Relaxed structures from a DFT study of C on Si's site near the interface of SiO2 on the polar faces of 4H-SiC

They can include metastable forms and reference structures, such as a clean host or a free molecule. Learned potentials proposed many of the starting structures, and made any amorphous part.

A periodic cell (C183H16O126Si239, charge -1, net moment 1 μB), relaxed in HSE06:
564
Lattice="10.6704 11.089 0 -11.524 11.089 0 -0.8096 0.6209 25.9901" pbc="T T T"
C 4.061 4.667 0.543
C 3.631 15.723 0.499
C -7.934 7.631 0.631
C -4.94 6.869 0.717
C 3.187 7.63 0.666
C -2.823 9.052 0.716
C -3.569 12.17 0.74
C -6.602 12.728 0.667
C 4.503 12.721 0.68
C 0.539 16.374 0.656
C 1.877 2.385 0.783
C -1.093 3.053 0.815
C 0.967 5.31 0.751
C -1.917 6.074 0.82
C 0.183 8.31 0.82
C 8.207 8.826 0.842
C -5.797 9.828 0.792
C 5.293 9.824 0.819
C -8.786 10.566 0.777
C 2.31 10.575 0.781
C -0.687 11.249 0.792
C 10.389 11.19 0.812
C 7.535 12.103 0.755
C 1.444 13.482 0.785
C -1.556 14.23 0.837
C -4.535 14.982 0.818
C 6.604 14.971 0.799
C -0.24 19.45 0.79
C 6.311 6.927 0.851
Si -0.857 17.699 1.005
Si 2.747 5.866 1.204
Si 3.189 13.995 1.244
Si 2.293 16.947 1.165
C -2.691 17.348 1.209
Si -6.23 8.092 1.337
Si 7.03 10.272 1.312
Si -4.068 10.351 1.278
Si -7.901 13.998 1.258
Si 5.302 16.219 1.301
Si -5.772 16.255 1.347
Si 0.599 3.584 1.408
Si -2.367 4.324 1.409
Si -3.245 7.336 1.357
Si 4.905 8.095 1.382
Si 1.9 8.832 1.365
Si -1.118 9.532 1.388
Si -7.075 11.049 1.377
Si 4.026 11.049 1.391
Si -10.081 11.744 1.404
Si 1.024 11.773 1.404
Si -4.945 13.275 1.376
Si 6.168 13.251 1.373
Si 0.16 14.706 1.392
Si -2.877 15.512 1.444
Si 1.452 19.909 1.359
Si -1.575 20.55 1.422
Si -0.232 6.6 1.45
Si -1.913 12.515 1.518
Si 9.194 12.451 1.526
C -3.742 18.425 1.47
C 2.738 5.852 3.149
C 2.318 16.937 3.116
C -3.71 18.448 3.11
C -3.227 7.329 3.24
C -6.227 8.08 3.221
C -4.072 10.324 3.198
C 7.018 10.327 3.218
C -7.914 13.992 3.181
C 3.186 13.996 3.172
C -5.817 16.206 3.231
C 5.293 16.209 3.201
C -0.666 17.662 3.175
C 1.471 19.897 3.239
C 0.61 3.614 3.282
C -2.369 4.364 3.279
C -0.23 6.582 3.302
C 4.854 8.088 3.254
C 1.893 8.817 3.251
C -1.106 9.535 3.269
C -7.073 11.039 3.254
C 4.022 11.046 3.265
C -10.065 11.76 3.279
C 1.031 11.769 3.28
C -4.945 13.243 3.259
C 6.16 13.248 3.256
C 0.181 14.711 3.269
C -2.818 15.439 3.31
C -1.535 20.616 3.285
C -1.936 12.492 3.35
C 9.164 12.482 3.356
Si 2.332 4.132 3.836
Si 4.435 6.353 3.844
Si -4.516 8.581 3.835
Si 6.576 8.586 3.836
Si 4.872 14.486 3.847
Si 1.899 15.228 3.815
Si -4.098 16.714 3.836
Si 4.003 17.437 3.818
Si 1.014 18.15 3.796
Si -1.952 18.863 3.809
Si 0.201 1.898 3.934
Si -0.661 4.852 3.902
Si -3.67 5.604 3.857
Si 1.487 7.083 3.864
Si -1.524 7.817 3.893
Si -7.506 9.306 3.868
Si 3.591 9.32 3.885
Si 0.608 10.04 3.891
Si 8.716 10.749 3.912
Si -2.381 10.765 3.903
Si -5.366 11.523 3.871
Si 5.732 11.528 3.876
Si -8.35 12.27 3.866
Si 2.747 12.281 3.867
Si -0.229 13.006 3.925
Si -3.241 13.731 3.913
Si 7.862 13.729 3.904
Si -6.225 14.481 3.86
Si -1.09 15.978 3.85
Si 0.181 21.11 3.884
C 2.335 4.131 5.745
C -3.664 5.604 5.75
C 4.44 6.352 5.743
C -4.516 8.572 5.736
C 6.582 8.571 5.737
C 4.877 14.477 5.748
C 1.908 15.222 5.73
C -4.095 16.707 5.736
C 4.017 17.439 5.725
C 1.051 18.165 5.722
C -1.963 18.893 5.729
C 0.193 1.902 5.806
C -0.662 4.857 5.779
C 1.484 7.081 5.758
C -1.521 7.815 5.776
C -7.499 9.308 5.762
C 3.595 9.314 5.776
C 0.612 10.038 5.785
C -2.383 10.761 5.785
C 8.713 10.761 5.789
C -5.365 11.509 5.762
C 5.732 11.514 5.766
C -8.349 12.266 5.768
C 2.748 12.271 5.769
C -0.237 12.994 5.801
C -3.242 13.723 5.789
C 7.861 13.728 5.782
C -6.221 14.475 5.758
C -1.091 15.947 5.752
C 0.185 21.121 5.777
Si -0.658 17.673 6.339
Si 0.632 3.633 6.385
Si -2.379 4.368 6.375
Si 2.753 5.85 6.39
Si -0.224 6.586 6.375
Si -3.242 7.335 6.361
Si -6.222 8.071 6.365
Si 4.877 8.075 6.373
Si 1.898 8.807 6.397
Si -1.096 9.54 6.402
Si -4.091 10.283 6.396
Si 7.006 10.282 6.397
Si -7.07 11.027 6.391
Si 4.026 11.036 6.397
Si -10.051 11.757 6.404
Si 1.045 11.768 6.405
Si -1.955 12.492 6.389
Si 9.143 12.488 6.389
Si -4.948 13.23 6.385
Si 6.149 13.234 6.381
Si -7.919 13.985 6.393
Si 3.175 13.993 6.385
Si 0.2 14.732 6.367
Si -2.802 15.464 6.354
Si -5.801 16.211 6.357
Si 5.291 16.209 6.357
Si 2.319 16.944 6.365
Si -3.665 18.426 6.353
Si 1.469 19.881 6.375
Si -1.527 20.612 6.378
C -3.241 7.339 8.238
C -2.8 15.454 8.241
C -5.803 16.207 8.242
C 5.293 16.207 8.242
C -0.647 17.678 8.229
C -3.668 18.429 8.233
C 0.639 3.633 8.262
C -2.372 4.363 8.253
C 2.752 5.847 8.286
C -0.218 6.588 8.251
C -6.216 8.069 8.263
C 4.88 8.071 8.269
C -9.196 8.799 8.272
C 1.9 8.803 8.287
C -1.092 9.541 8.287
C -4.089 10.284 8.289
C 7.007 10.285 8.289
C -7.069 11.025 8.289
C 4.028 11.028 8.293
C -10.051 11.762 8.294
C 1.046 11.766 8.296
C -1.953 12.484 8.261
C 9.143 12.484 8.26
C -4.951 13.218 8.266
C 6.147 13.222 8.263
C -7.917 13.978 8.29
C 3.18 13.981 8.285
C 0.211 14.725 8.251
C 2.325 16.938 8.271
C -1.52 20.624 8.271
Si -1.062 3.109 8.849
Si -1.94 6.121 8.824
Si -1.49 14.202 8.84
Si -4.536 14.952 8.83
Si 6.558 14.953 8.833
Si -2.365 17.21 8.812
Si 1.047 5.35 8.913
Si -4.939 6.837 8.884
Si -7.915 7.57 8.907
Si 3.184 7.571 8.917
Si 0.192 8.306 8.903
Si -2.806 9.051 8.903
Si -5.794 9.788 8.919
Si 5.303 9.79 8.922
Si -8.772 10.523 8.91
Si 2.326 10.53 8.918
Si -0.669 11.273 8.909
Si -3.655 12.011 8.916
Si 7.441 12.011 8.914
Si -6.648 12.744 8.941
Si 4.449 12.748 8.939
Si -9.62 13.493 8.924
Si 1.476 13.499 8.919
Si -7.494 15.702 8.916
Si 3.599 15.705 8.91
Si 0.618 16.443 8.896
Si -5.363 17.926 8.883
Si -0.235 19.391 8.888
Si -3.232 20.138 8.896
Si -1.097 22.354 8.9
C -1.047 3.095 10.709
C -1.938 6.124 10.672
C -1.474 14.184 10.703
C -4.544 14.939 10.681
C 6.553 14.94 10.683
C -2.364 17.212 10.663
C 1.048 5.344 10.821
C -4.935 6.833 10.781
C -7.907 7.57 10.814
C 3.19 7.57 10.823
C 0.191 8.298 10.793
C -2.805 9.048 10.797
C -5.791 9.786 10.824
C 5.306 9.787 10.826
C -8.773 10.525 10.8
C 2.325 10.527 10.807
C -11.769 11.275 10.793
C -0.671 11.277 10.8
C -3.649 12.014 10.826
C 7.448 12.014 10.823
C -9.62 13.501 10.829
C 1.478 13.502 10.827
C -7.489 15.701 10.822
C 3.608 15.701 10.818
C 0.622 16.434 10.81
C -5.361 17.922 10.781
C -0.236 19.386 10.782
C -3.231 20.136 10.791
C -6.648 12.741 10.869
C 4.449 12.743 10.868
Si -2.368 4.357 11.088
Si -2.794 15.446 11.083
Si -1.513 1.426 11.448
Si -5.33 5.095 11.381
Si -0.261 6.563 11.395
Si -3.219 7.301 11.383
Si -9.204 8.8 11.411
Si 1.895 8.802 11.418
Si -1.087 9.545 11.394
Si -4.08 10.282 11.438
Si 7.019 10.281 11.433
Si -10.056 11.765 11.401
Si 1.042 11.769 11.406
Si -4.922 13.256 11.446
Si 6.176 13.256 11.446
Si 0.173 14.714 11.448
Si -5.755 16.184 11.382
Si 2.334 16.936 11.443
Si -0.687 17.652 11.385
Si -3.643 18.39 11.377
Si -1.513 20.632 11.386
Si 0.6 3.623 11.455
Si 2.762 5.845 11.452
Si -6.2 8.062 11.457
Si 4.899 8.062 11.46
Si -7.079 10.999 11.476
Si 4.02 11.001 11.48
Si -1.94 12.518 11.451
Si -7.927 13.993 11.496
Si 3.17 13.994 11.494
C -2.359 4.338 12.811
C -2.786 15.426 12.806
C -5.281 5.08 13.261
C -0.287 6.531 13.295
C -3.198 7.268 13.278
C -9.22 8.795 13.287
C 1.878 8.796 13.293
C -1.082 9.557 13.263
C -4.079 10.279 13.327
C 7.022 10.278 13.32
C -10.05 11.767 13.259
C 1.049 11.767 13.264
C -5.707 16.17 13.262
C 2.357 16.948 13.349
C -0.713 17.619 13.286
C -3.623 18.357 13.272
C -1.507 20.646 13.256
C -1.516 1.451 13.426
C 0.562 3.626 13.409
C 2.783 5.858 13.357
C -6.179 8.054 13.399
C 4.919 8.055 13.402
C -7.079 10.979 13.399
C 4.022 10.981 13.406
C -1.942 12.541 13.431
C -4.905 13.267 13.379
C 6.194 13.267 13.376
C 0.135 14.715 13.404
C -7.943 14.012 13.458
C 3.155 14.011 13.457
Si -0.906 4.792 13.841
Si -3.461 5.435 13.785
Si -1.503 7.812 13.839
Si -1.332 15.882 13.834
Si -3.886 16.525 13.781
Si -1.928 18.901 13.833
Si -2.743 2.88 13.867
Si -6.543 6.297 13.913
Si 4.555 6.298 13.916
Si 1.419 7.071 13.892
Si -10.48 10.045 13.876
Si 0.617 10.046 13.88
Si -2.37 10.773 13.93
Si 8.73 10.772 13.922
Si -3.17 13.971 13.867
Si 0.992 18.159 13.885
Si 0.222 1.872 13.989
Si 2.245 4.196 14.04
Si -4.435 8.525 13.955
Si 6.666 8.524 13.95
Si -7.543 9.213 14.028
Si 3.557 9.214 14.033
Si -5.357 11.518 13.962
Si 5.749 11.517 13.959
Si -8.365 12.237 13.952
Si 2.734 12.237 13.96
Si -0.202 12.962 13.991
Si -6.177 14.504 13.954
Si 4.921 14.503 13.953
Si 1.819 15.286 14.03
C -2.381 4.404 15.128
C -2.806 15.498 15.123
H 1.259 7.141 15.339
H 0.834 18.227 15.333
O -6.298 6.161 15.541
O 4.795 6.161 15.545
O -1.559 7.935 15.47
O -10.424 10.213 15.521
O 0.672 10.21 15.525
O -1.981 19.027 15.463
O 0.424 1.653 15.65
O -4.106 8.554 15.586
O 6.996 8.554 15.58
O -7.766 8.93 15.646
O -2.364 10.502 15.56
O 8.738 10.506 15.552
O -5.461 11.525 15.579
O 5.677 11.526 15.577
O -8.572 12.12 15.581
O 2.526 12.115 15.591
O -6.013 14.718 15.584
O 5.091 14.716 15.583
O 1.572 15.574 15.645
O 1.994 4.481 15.659
O 3.332 8.936 15.653
O 0.004 12.741 15.653
Si -2.611 8.99 16.123
Si -3.033 20.084 16.115
H -2.399 4.442 16.213
Si -9.993 11.632 16.208
Si 1.105 11.626 16.218
H -2.822 15.538 16.207
Si -6.336 16.003 16.512
Si 4.766 16.002 16.508
H -0.693 1.752 17.121
Si 2.403 5.132 17.093
O 2.444 6.747 17.082
Si -8.015 8.239 17.108
Si 3.084 8.239 17.111
Si -5.312 11.828 17.143
Si 5.83 11.802 17.144
H -1.128 12.828 17.074
Si 1.979 16.219 17.081
O 2.015 17.835 17.086
O -4.08 12.848 17.33
O 7.054 12.827 17.361
O -7.64 15.662 17.401
O 3.46 15.663 17.392
O -4.821 5.269 17.647
O -5.246 16.363 17.641
O -2.345 8.916 17.689
O -6.645 12.547 17.733
O 4.491 12.498 17.737
O -2.766 20.021 17.681
O -6.56 8.177 17.797
O 4.54 8.169 17.795
O 6.099 10.365 17.847
O -9.858 11.495 17.807
O 1.228 11.473 17.818
O -5.04 10.398 17.864
O -1.512 12.602 17.93
O -1.055 1.532 17.988
O -9.005 9.098 18.056
O 2.092 9.086 18.069
O 1.516 4.593 18.332
O 1.091 15.647 18.303
Si -2.911 13.232 18.375
Si 8.198 13.212 18.433
O -2.795 14.855 18.465
O -2.383 3.747 18.553
Si 5.595 9.043 18.636
Si -5.522 9.062 18.647
O -2.156 6.456 18.74
O -2.554 17.554 18.688
Si -2.704 7.971 18.945
Si -9.608 10.323 18.926
Si 1.496 10.31 18.945
Si -3.117 19.058 18.924
O -4.729 19.13 19.038
O -4.314 8.071 19.057
Si -6.97 13.306 19.132
Si 4.146 13.265 19.123
Si -5.228 5.016 19.237
O 2.578 13.626 19.195
Si -5.622 16.117 19.239
O -8.527 13.702 19.279
O 5.054 14.549 19.385
O -6.032 14.569 19.396
Si -2.413 5.049 19.518
Si -2.798 16.139 19.453
Si 1.493 14.739 19.599
O -0.353 21.115 19.627
Si 1.894 3.719 19.659
O 0.093 10.014 19.677
H -6.66 17.019 19.727
H 4.39 16.999 19.706
O 7.775 12.502 19.827
O -3.329 12.562 19.787
O 4.89 9.544 19.983
O -6.237 9.551 19.995
O -3.897 5.207 20.14
O 0.137 14.043 20.142
O -4.269 16.29 20.11
O 0.538 3.019 20.196
O 2.542 10.643 20.16
O -8.579 10.665 20.151
O -2.453 19.668 20.248
O -2.026 8.583 20.262
O 4.554 12.238 20.291
O -6.553 12.251 20.27
O -1.689 15.9 20.589
O -1.333 4.826 20.691
Si 4.091 10.748 20.68
Si -7.032 10.77 20.669
Si -0.99 9.679 20.829
O 2.109 15.647 20.814
Si -1.393 20.745 20.807
O 2.45 4.66 20.884
Si -0.501 3.582 21.318
O -1.848 10.963 21.31
Si 8.283 12.202 21.329
Si -2.827 12.257 21.286
Si -0.883 14.661 21.252
O 9.292 10.929 21.353
O -1.926 13.535 21.733
O 0.873 17.774 21.655
O -1.516 2.419 21.759
O 1.066 6.691 21.77
O -0.566 20.035 22.003
O -0.225 9.007 22.091
Si 1.35 16.284 22.104
Si 1.676 5.246 22.19
O 4.561 10.645 22.225
O -6.563 10.704 22.218
O -4.159 12.049 22.209
O 6.969 11.958 22.27
O 0.08 15.288 22.408
O 0.439 4.21 22.501
Si -0.067 18.65 22.649
Si 0.231 7.633 22.788
O -1.303 17.659 22.983
Si 5.671 11.431 23.129
Si -5.465 11.56 23.068
O -1.09 6.792 23.248
O 2.559 5.517 23.518
O 2.21 16.489 23.452
O -6.303 12.689 23.833
O 4.832 12.543 23.924
O 1.215 7.914 24.049
O 0.809 18.938 23.984
O -2.244 4.45 24.135
O -2.687 15.687 24.192
O -5.993 6.014 24.328
O -7.131 8.221 24.293
O -4.402 8.281 24.314
O -8.753 10.107 24.342
O 6.194 10.494 24.326
O -4.932 10.684 24.302
O -7.435 14.8 24.266
O 3.833 14.763 24.277
O -1.357 2.01 24.359
O 4.018 8.216 24.408
O 2.375 10.124 24.368
O -2.39 10.455 24.369
O -11.117 11.261 24.37
O -0.003 11.327 24.363
O -8.894 12.66 24.384
O 2.233 12.684 24.389
O -1.771 13.217 24.374
Si -1.676 16.994 24.407
O -6.444 17.087 24.416
O -4.732 19.188 24.362
Si -1.493 5.87 24.507
O -2.822 21.426 24.477
Si 3.31 16.23 24.612
Si -7.849 16.278 24.657
Si -5.761 7.535 24.843
Si -8.643 8.557 24.772
Si 2.486 8.575 24.813
Si -7.451 13.298 24.772
Si 3.698 13.266 24.792
Si 7.35 9.537 24.948
Si -3.775 9.717 24.855
Si -9.612 11.321 24.929
Si 1.503 11.347 24.93
Si -1.471 11.713 24.921
Si 5.398 7.498 24.951
Si 9.616 11.614 24.955
Si -2.303 3.111 25.085
Si -2.737 14.32 25.099
O -0.324 16.529 25.249
O -0.087 5.67 25.329
O -2.184 18.209 25.291
O -2.542 6.751 25.377
O 7.017 13.219 25.373
O -4.082 13.3 25.361
H 0.987 3.014 25.679
H -0.645 8.888 25.715
H 4.467 10.44 25.717
H -6.642 10.462 25.69
H 0.553 14.114 25.682
H -5.302 15.606 25.717
H 5.83 15.576 25.696
H -1.049 20.185 25.693
